Relaxed structures: Cmcm YGe3(010) on Fm-3m NdSb(100)

5 cells of YGe3(010) on 4 of NdSb(100), with [201] along [011]; the film is strained by +3.9% and +1.0% in the plane and −1.3% along its normal. The learned potential PET-MAD placed the film on the substrate, for up to three pairs of terminations. DFT then relaxed up to 6 Å on each side of the interface, with the rest of the substrate held and the rest of the film rigid, and the same atoms of each slab alone.

The interface (60 Ge, 16 Nd, 16 Sb and 20 Y atoms), relaxed in r2SCAN+rVV10:
112
Lattice="9.0317 0 0 0 9.0317 0 0 0 44.8" pbc="T T F"
Sb 4.513 0.017 6.78
Sb 9.028 0.017 6.78
Sb 4.513 4.532 6.78
Sb 9.028 4.532 6.78
Nd 2.258 2.276 6.936
Nd 6.773 2.276 6.936
Nd 2.258 6.792 6.936
Nd 6.773 6.792 6.936
Nd 0 0.011 10.095
Nd 4.516 0.011 10.095
Sb 2.254 2.27 10.112
Sb 6.77 2.27 10.112
Nd 0 4.527 10.095
Nd 4.516 4.527 10.095
Sb 2.254 6.786 10.112
Sb 6.77 6.786 10.112
Nd 2.258 6.782 13.249
Sb 4.524 0.018 13.292
Sb 9.023 0.018 13.294
Nd 2.258 2.266 13.314
Nd 6.774 2.266 13.268
Sb 4.526 4.515 13.294
Sb 9.024 4.514 13.291
Nd 6.774 6.782 13.316
Nd 4.437 0.03 16.36
Nd 0.085 4.497 16.36
Nd 4.553 4.606 16.359
Sb 2.261 6.779 16.425
Nd 9 8.951 16.359
Sb 6.777 6.779 16.724
Sb 2.261 2.263 16.753
Sb 6.777 2.263 17.204
Y 0.436 1.493 19.481
Y 4.09 3.029 19.481
Y 7.556 4.976 19.493
Y 2.263 6.777 19.455
Y 6 8.578 19.493
Ge 3.217 0.379 20.111
Ge 1.309 4.143 20.112
Ge 4.913 5.808 20.129
Ge 8.643 7.746 20.128
Ge 6.779 2.261 20.433
Ge 2.263 2.261 21.76
Ge 0.445 5.901 21.774
Ge 4.08 7.653 21.774
Ge 7.733 0.42 21.895
Ge 5.825 4.101 21.896
Y 3.144 4.971 22.746
Y 1.382 8.582 22.746
Y 4.96 1.333 22.768
Y 8.598 3.188 22.768
Y 6.779 6.777 22.756
Ge 3.164 0.459 24.956
Ge 0.455 1.357 24.993
Ge 6.776 2.265 24.956
Ge 4.068 3.163 24.993
Ge 1.357 4.072 24.956
Ge 7.681 4.97 24.993
Ge 4.97 5.878 24.956
Ge 2.261 6.776 24.993
Ge 8.583 7.684 24.956
Ge 5.874 8.582 24.993
Ge 3.169 0.454 27.421
Ge 6.782 2.26 27.421
Ge 1.363 4.066 27.421
Ge 4.976 5.873 27.421
Ge 8.588 7.679 27.421
Ge 0.454 1.364 27.457
Ge 4.066 3.17 27.457
Ge 7.679 4.977 27.457
Ge 2.26 6.783 27.457
Ge 5.873 8.589 27.457
Y 7.683 0.455 29.675
Y 2.264 2.261 29.675
Y 5.877 4.067 29.675
Y 0.458 5.874 29.675
Y 4.07 7.68 29.675
Ge 4.974 1.359 30.601
Ge 8.586 3.165 30.601
Ge 3.167 4.972 30.601
Ge 6.78 6.778 30.601
Ge 1.361 8.584 30.601
Ge 0.456 1.361 32.191
Ge 4.069 3.168 32.191
Ge 7.681 4.974 32.191
Ge 2.262 6.78 32.191
Ge 5.875 8.587 32.191
Y 3.165 0.457 33.12
Y 6.778 2.263 33.12
Y 1.359 4.069 33.12
Y 4.972 5.876 33.12
Y 8.584 7.682 33.12
Ge 7.696 0.463 35.395
Ge 4.964 1.36 35.362
Ge 2.277 2.269 35.395
Ge 8.576 3.166 35.362
Ge 5.89 4.076 35.395
Ge 3.157 4.972 35.362
Ge 0.471 5.882 35.395
Ge 6.77 6.779 35.362
Ge 4.083 7.689 35.395
Ge 1.351 8.585 35.362
Ge 7.685 0.455 37.883
Ge 4.981 1.354 37.862
Ge 2.266 2.261 37.883
Ge 8.593 3.16 37.862
Ge 5.879 4.067 37.883
Ge 3.174 4.966 37.862
Ge 0.46 5.873 37.883
Ge 6.787 6.773 37.862
Ge 4.072 7.68 37.883
Ge 1.368 8.579 37.862

The strained slab of Cmcm YGe3(010) alone (60 Ge and 20 Y atoms), relaxed in r2SCAN+rVV10:
80
Lattice="9.0317 0 0 0 9.0317 0 0 0 32" pbc="T T F"
Y 0.457 1.354 6.849
Y 4.07 3.16 6.849
Y 7.682 4.967 6.849
Y 2.263 6.773 6.849
Y 5.876 8.579 6.849
Ge 3.167 0.451 7.359
Ge 6.779 2.257 7.359
Ge 1.36 4.064 7.359
Ge 4.973 5.87 7.359
Ge 8.586 7.676 7.359
Ge 7.682 0.451 9.078
Ge 2.263 2.257 9.078
Ge 5.876 4.063 9.078
Ge 0.457 5.87 9.078
Ge 4.069 7.676 9.078
Y 4.972 1.353 10.007
Y 8.585 3.16 10.007
Y 3.166 4.966 10.007
Y 6.779 6.772 10.007
Y 1.36 8.579 10.007
Ge 3.163 0.454 12.195
Ge 0.454 1.352 12.231
Ge 6.775 2.26 12.195
Ge 4.067 3.158 12.231
Ge 1.356 4.067 12.195
Ge 7.68 4.965 12.231
Ge 4.969 5.873 12.195
Ge 2.261 6.771 12.231
Ge 8.582 7.679 12.195
Ge 5.873 8.577 12.231
Ge 3.169 0.449 14.66
Ge 0.453 1.359 14.696
Ge 6.781 2.255 14.66
Ge 4.065 3.165 14.696
Ge 1.362 4.061 14.66
Ge 7.678 4.972 14.696
Ge 4.975 5.868 14.66
Ge 2.259 6.778 14.696
Ge 8.588 7.674 14.66
Ge 5.872 8.584 14.696
Y 7.682 0.45 16.914
Y 2.263 2.256 16.914
Y 5.876 4.063 16.914
Y 0.457 5.869 16.914
Y 4.069 7.675 16.914
Ge 4.973 1.354 17.84
Ge 8.585 3.16 17.84
Ge 3.166 4.967 17.84
Ge 6.779 6.773 17.84
Ge 1.36 8.579 17.84
Ge 0.455 1.357 19.43
Ge 4.068 3.163 19.43
Ge 7.681 4.969 19.43
Ge 2.261 6.776 19.43
Ge 5.874 8.582 19.43
Y 3.164 0.452 20.359
Y 6.777 2.258 20.359
Y 1.358 4.064 20.359
Y 4.971 5.871 20.359
Y 8.583 7.677 20.359
Ge 7.695 0.458 22.634
Ge 4.963 1.355 22.601
Ge 2.276 2.265 22.634
Ge 8.575 3.161 22.601
Ge 5.889 4.071 22.634
Ge 3.156 4.967 22.601
Ge 0.47 5.877 22.634
Ge 6.769 6.774 22.601
Ge 4.083 7.684 22.634
Ge 1.35 8.58 22.601
Ge 7.684 0.45 25.122
Ge 4.98 1.349 25.101
Ge 2.265 2.256 25.122
Ge 8.592 3.155 25.101
Ge 5.878 4.062 25.122
Ge 3.173 4.961 25.101
Ge 0.459 5.869 25.122
Ge 6.786 6.768 25.101
Ge 4.071 7.675 25.122
Ge 1.367 8.574 25.101

The interface (60 Ge, 16 Nd, 16 Sb and 20 Y atoms), relaxed in r2SCAN+rVV10:
112
Lattice="9.0317 0 0 0 9.0317 0 0 0 44.8" pbc="T T F"
Sb 4.513 0.017 7.014
Sb 9.028 0.017 7.014
Sb 4.513 4.532 7.014
Sb 9.028 4.532 7.014
Nd 2.258 2.276 7.169
Nd 6.773 2.276 7.169
Nd 2.258 6.792 7.169
Nd 6.773 6.792 7.169
Nd 0 0.011 10.329
Nd 4.516 0.011 10.329
Sb 2.254 2.27 10.345
Sb 6.77 2.27 10.345
Nd 0 4.527 10.329
Nd 4.516 4.527 10.329
Sb 2.254 6.786 10.345
Sb 6.77 6.786 10.345
Sb 0.006 0.016 13.494
Sb 4.528 0.014 13.527
Nd 2.259 2.274 13.515
Nd 6.782 2.275 13.526
Sb 4.529 4.529 13.504
Nd 2.264 6.783 13.506
Nd 6.789 6.786 13.519
Sb 0.003 4.529 13.596
Nd 4.544 4.496 16.643
Nd 0.07 9.021 16.63
Sb 2.263 2.285 16.73
Sb 2.318 6.771 16.706
Nd 4.51 0.045 16.754
Sb 6.829 2.226 16.811
Sb 6.771 6.817 16.764
Nd 0.014 4.555 16.939
Ge 0.871 2.419 19.142
Ge 3.655 1.983 19.241
Ge 6.902 3.778 19.189
Ge 2.128 5.489 19.166
Ge 8.172 6.699 19.154
Ge 5.493 7.431 19.235
Ge 2.673 8.159 19.17
Ge 6.162 1.016 19.29
Ge 0.176 9.028 19.547
Ge 4.47 4.461 19.554
Y 0.069 4.572 21.305
Y 1.915 0.989 21.631
Y 3.687 6.405 21.597
Y 7.298 8.202 21.594
Y 5.522 2.775 21.686
Ge 8.232 1.903 22.448
Ge 0.978 7.266 22.444
Ge 4.601 0.068 22.457
Ge 2.758 3.706 22.457
Ge 6.438 5.485 22.457
Ge 0.083 0.071 24.049
Ge 3.696 1.877 24.049
Ge 7.308 3.684 24.049
Ge 1.889 5.49 24.049
Ge 5.502 7.296 24.049
Y 6.405 0.973 24.979
Y 0.986 2.779 24.979
Y 4.598 4.585 24.979
Y 8.211 6.392 24.979
Y 2.792 8.198 24.979
Ge 4.597 0.072 27.196
Ge 1.888 0.97 27.233
Ge 8.21 1.878 27.196
Ge 5.501 2.776 27.233
Ge 2.791 3.684 27.196
Ge 0.082 4.582 27.233
Ge 6.403 5.491 27.196
Ge 3.695 6.389 27.233
Ge 0.984 7.297 27.196
Ge 7.307 8.195 27.233
Ge 4.603 0.066 29.661
Ge 1.887 0.977 29.697
Ge 8.215 1.873 29.661
Ge 5.5 2.783 29.697
Ge 2.796 3.679 29.661
Ge 0.081 4.589 29.697
Ge 6.409 5.485 29.661
Ge 3.693 6.396 29.697
Ge 0.99 7.292 29.661
Ge 7.306 8.202 29.697
Y 0.084 0.068 31.915
Y 3.697 1.874 31.915
Y 7.31 3.68 31.915
Y 1.891 5.487 31.915
Y 5.503 7.293 31.915
Ge 6.407 0.972 32.841
Ge 0.988 2.778 32.841
Ge 4.6 4.584 32.841
Ge 8.213 6.391 32.841
Ge 2.794 8.197 32.841
Ge 1.891 0.973 34.463
Ge 5.504 2.779 34.463
Ge 0.085 4.585 34.463
Ge 3.697 6.392 34.463
Ge 7.31 8.198 34.463
Y 4.601 0.067 35.263
Y 8.213 1.873 35.263
Y 2.794 3.679 35.263
Y 6.407 5.486 35.263
Y 0.988 7.292 35.263
Ge 0.105 0.081 37.684
Ge 6.408 0.967 37.672
Ge 3.718 1.887 37.684
Ge 0.989 2.773 37.672
Ge 7.33 3.694 37.684
Ge 4.601 4.579 37.672
Ge 1.911 5.5 37.684
Ge 8.214 6.386 37.672
Ge 5.524 7.306 37.684
Ge 2.795 8.192 37.672

The strained slab of Cmcm YGe3(010) alone (60 Ge and 20 Y atoms), relaxed in r2SCAN+rVV10:
80
Lattice="9.0317 0 0 0 9.0317 0 0 0 33.6" pbc="T T F"
Ge 2.778 7.965 7.238
Ge 6.439 0.755 7.312
Ge 8.493 6.476 7.334
Ge 5.534 7.353 7.387
Ge 1.793 5.824 8.24
Ge 0.389 8.598 8.318
Ge 8.296 1.926 8.607
Ge 4.386 0.315 8.735
Ge 2.917 3.655 8.66
Ge 6.53 5.391 8.669
Y 5.531 2.837 10.037
Y 1.901 1.081 10.201
Y 0.114 4.548 10.199
Y 3.79 6.43 10.212
Y 7.262 8.195 10.176
Ge 1.01 7.328 10.949
Ge 4.655 0.114 11.218
Ge 8.223 1.865 11.188
Ge 2.835 3.748 11.194
Ge 6.427 5.499 11.203
Ge 0.121 0.095 12.687
Ge 3.734 1.902 12.687
Ge 7.346 3.708 12.687
Ge 1.927 5.514 12.687
Ge 5.54 7.321 12.687
Y 6.443 0.997 13.617
Y 1.024 2.803 13.617
Y 4.636 4.609 13.617
Y 8.249 6.416 13.617
Y 2.83 8.222 13.617
Ge 4.635 0.096 15.834
Ge 8.248 1.902 15.834
Ge 2.829 3.709 15.834
Ge 6.441 5.515 15.834
Ge 1.022 7.321 15.834
Ge 1.926 0.994 15.87
Ge 5.539 2.8 15.87
Ge 0.12 4.607 15.87
Ge 3.733 6.413 15.87
Ge 7.345 8.219 15.87
Ge 4.641 0.091 18.299
Ge 1.925 1.001 18.335
Ge 8.253 1.897 18.299
Ge 5.537 2.807 18.335
Ge 2.834 3.703 18.299
Ge 0.119 4.614 18.335
Ge 6.447 5.51 18.299
Ge 3.731 6.42 18.335
Ge 1.028 7.316 18.299
Ge 7.344 8.226 18.335
Y 0.122 0.092 20.553
Y 3.735 1.898 20.553
Y 7.348 3.705 20.553
Y 1.929 5.511 20.553
Y 5.541 7.317 20.553
Ge 6.445 0.996 21.479
Ge 1.026 2.802 21.479
Ge 4.638 4.609 21.479
Ge 8.251 6.415 21.479
Ge 2.832 8.221 21.479
Ge 1.929 0.997 23.101
Ge 5.542 2.803 23.101
Ge 0.123 4.61 23.101
Ge 3.736 6.416 23.101
Ge 7.348 8.222 23.101
Y 4.639 0.091 23.901
Y 8.251 1.897 23.901
Y 2.832 3.704 23.901
Y 6.445 5.51 23.901
Y 1.026 7.316 23.901
Ge 0.143 0.105 26.321
Ge 6.446 0.991 26.31
Ge 3.756 1.911 26.321
Ge 1.027 2.797 26.31
Ge 7.369 3.718 26.321
Ge 4.639 4.603 26.31
Ge 1.95 5.524 26.321
Ge 8.252 6.41 26.31
Ge 5.562 7.33 26.321
Ge 2.833 8.216 26.31

The interface (60 Ge, 16 Nd, 16 Sb and 20 Y atoms), relaxed in r2SCAN+rVV10:
112
Lattice="9.0317 0 0 0 9.0317 0 0 0 44.8" pbc="T T F"
Sb 4.513 0.017 7.01
Sb 9.028 0.017 7.01
Sb 4.513 4.532 7.01
Sb 9.028 4.532 7.01
Nd 2.258 2.276 7.165
Nd 6.773 2.276 7.165
Nd 2.258 6.792 7.165
Nd 6.773 6.792 7.165
Nd 0 0.011 10.325
Nd 4.516 0.011 10.325
Sb 2.254 2.27 10.341
Sb 6.77 2.27 10.341
Nd 0 4.527 10.325
Nd 4.516 4.527 10.325
Sb 2.254 6.786 10.341
Sb 6.77 6.786 10.341
Sb 0.015 0.006 13.542
Nd 6.789 2.263 13.492
Sb 4.519 4.514 13.512
Nd 2.269 6.78 13.503
Nd 6.778 6.789 13.493
Sb 4.519 0.018 13.572
Nd 2.258 2.265 13.578
Sb 0.02 4.527 13.574
Sb 6.835 2.299 16.605
Sb 6.812 6.717 16.63
Sb 2.331 6.797 16.642
Nd 4.552 4.498 16.677
Nd 9.017 9.015 16.748
Sb 2.306 2.204 16.935
Nd 0.098 4.528 17.029
Nd 4.635 9.011 16.999
Ge 0.688 2.33 19.344
Ge 6.744 0.802 19.411
Ge 4.458 2.08 19.386
Ge 7.308 3.433 19.431
Ge 2.112 5.457 19.419
Ge 8.309 6.34 19.444
Ge 5.77 7.049 19.357
Ge 2.942 7.883 19.429
Ge 4.664 4.65 19.653
Ge 0.457 8.733 19.695
Ge 3.897 1.786 21.848
Ge 1.355 2.666 21.78
Ge 6.574 0.728 21.926
Ge 8.464 6.186 21.948
Ge 3.245 8.26 21.918
Ge 7.518 3.667 21.971
Ge 4.929 4.546 22.048
Ge 2.003 5.243 21.965
Ge 5.634 7.252 21.973
Ge 0.216 0.021 22.07
Y 2.084 0.824 24.173
Y 5.697 2.63 24.173
Y 0.278 4.437 24.173
Y 3.89 6.243 24.173
Y 7.503 8.049 24.173
Ge 8.406 1.728 25.1
Ge 2.988 3.535 25.1
Ge 6.6 5.341 25.1
Ge 1.181 7.147 25.1
Ge 4.794 8.954 25.1
Ge 3.889 1.731 26.689
Ge 7.502 3.537 26.689
Ge 2.083 5.343 26.689
Ge 5.695 7.15 26.689
Ge 0.276 8.956 26.689
Y 6.598 0.826 27.619
Y 1.179 2.632 27.619
Y 4.792 4.439 27.619
Y 8.404 6.245 27.619
Y 2.985 8.051 27.619
Ge 8.403 1.731 29.835
Ge 2.984 3.538 29.835
Ge 6.597 5.344 29.835
Ge 1.178 7.15 29.835
Ge 4.79 8.957 29.835
Ge 2.082 0.823 29.872
Ge 5.694 2.63 29.872
Ge 0.275 4.436 29.872
Ge 3.888 6.242 29.872
Ge 7.501 8.049 29.872
Ge 2.08 0.83 32.337
Ge 8.409 1.726 32.301
Ge 5.693 2.636 32.337
Ge 2.99 3.532 32.301
Ge 0.274 4.443 32.337
Ge 6.602 5.339 32.301
Ge 3.887 6.249 32.337
Ge 1.183 7.145 32.301
Ge 7.499 8.055 32.337
Ge 4.796 8.951 32.301
Y 3.892 1.726 34.521
Y 7.505 3.532 34.521
Y 2.086 5.338 34.521
Y 5.699 7.145 34.521
Y 0.28 8.951 34.521
Ge 6.603 0.824 35.468
Ge 1.184 2.63 35.468
Ge 4.797 4.436 35.468
Ge 8.409 6.242 35.468
Ge 2.99 8.049 35.468
Ge 2.087 0.824 37.198
Ge 5.7 2.631 37.198
Ge 0.281 4.437 37.198
Ge 3.893 6.243 37.198
Ge 7.506 8.05 37.198
Y 8.409 1.729 37.654
Y 2.99 3.535 37.654
Y 6.603 5.342 37.654
Y 1.184 7.148 37.654
Y 4.797 8.954 37.654

The strained slab of Cmcm YGe3(010) alone (60 Ge and 20 Y atoms), relaxed in r2SCAN+rVV10:
80
Lattice="9.0317 0 0 0 9.0317 0 0 0 32" pbc="T T F"
Ge 6.593 0.807 6.902
Ge 3.881 1.717 6.933
Ge 1.176 2.605 6.904
Ge 7.483 3.507 6.932
Ge 4.787 4.414 6.902
Ge 2.074 5.328 6.933
Ge 8.396 6.226 6.904
Ge 5.691 7.119 6.934
Ge 2.967 8.027 6.904
Ge 0.27 8.924 6.933
Ge 6.585 0.796 9.358
Ge 3.881 1.702 9.39
Ge 1.165 2.606 9.36
Ge 7.496 3.518 9.391
Ge 4.779 4.413 9.357
Ge 2.072 5.315 9.391
Ge 8.393 6.214 9.359
Ge 5.68 7.133 9.391
Ge 2.984 8.031 9.359
Ge 0.261 8.939 9.39
Y 2.076 0.8 11.641
Y 5.689 2.607 11.641
Y 0.27 4.413 11.641
Y 3.882 6.219 11.641
Y 7.495 8.026 11.641
Ge 8.399 1.705 12.568
Ge 2.98 3.511 12.568
Ge 6.592 5.317 12.568
Ge 1.173 7.124 12.568
Ge 4.786 8.93 12.568
Ge 3.881 1.707 14.157
Ge 7.494 3.513 14.157
Ge 2.075 5.32 14.157
Ge 5.687 7.126 14.157
Ge 0.268 8.932 14.157
Y 6.59 0.802 15.087
Y 1.171 2.608 15.087
Y 4.784 4.415 15.087
Y 8.396 6.221 15.087
Y 2.978 8.027 15.087
Ge 2.074 0.799 17.34
Ge 8.395 1.708 17.304
Ge 5.686 2.606 17.34
Ge 2.976 3.514 17.304
Ge 0.268 4.412 17.34
Ge 6.589 5.32 17.304
Ge 3.88 6.218 17.34
Ge 1.17 7.127 17.304
Ge 7.493 8.025 17.34
Ge 4.782 8.933 17.304
Ge 2.072 0.806 19.805
Ge 8.401 1.702 19.769
Ge 5.685 2.613 19.805
Ge 2.982 3.509 19.769
Ge 0.266 4.419 19.805
Ge 6.594 5.315 19.769
Ge 3.879 6.225 19.805
Ge 1.175 7.121 19.769
Ge 7.491 8.032 19.805
Ge 4.788 8.928 19.769
Y 3.884 1.702 21.989
Y 7.497 3.508 21.989
Y 2.078 5.315 21.989
Y 5.691 7.121 21.989
Y 0.272 8.927 21.989
Ge 6.595 0.8 22.936
Ge 1.176 2.606 22.936
Ge 4.789 4.412 22.936
Ge 8.402 6.219 22.936
Ge 2.983 8.025 22.936
Ge 2.079 0.8 24.666
Ge 5.692 2.607 24.666
Ge 0.273 4.413 24.666
Ge 3.885 6.22 24.666
Ge 7.498 8.026 24.666
Y 8.402 1.705 25.122
Y 2.983 3.512 25.122
Y 6.595 5.318 25.122
Y 1.176 7.124 25.122
Y 4.789 8.931 25.122
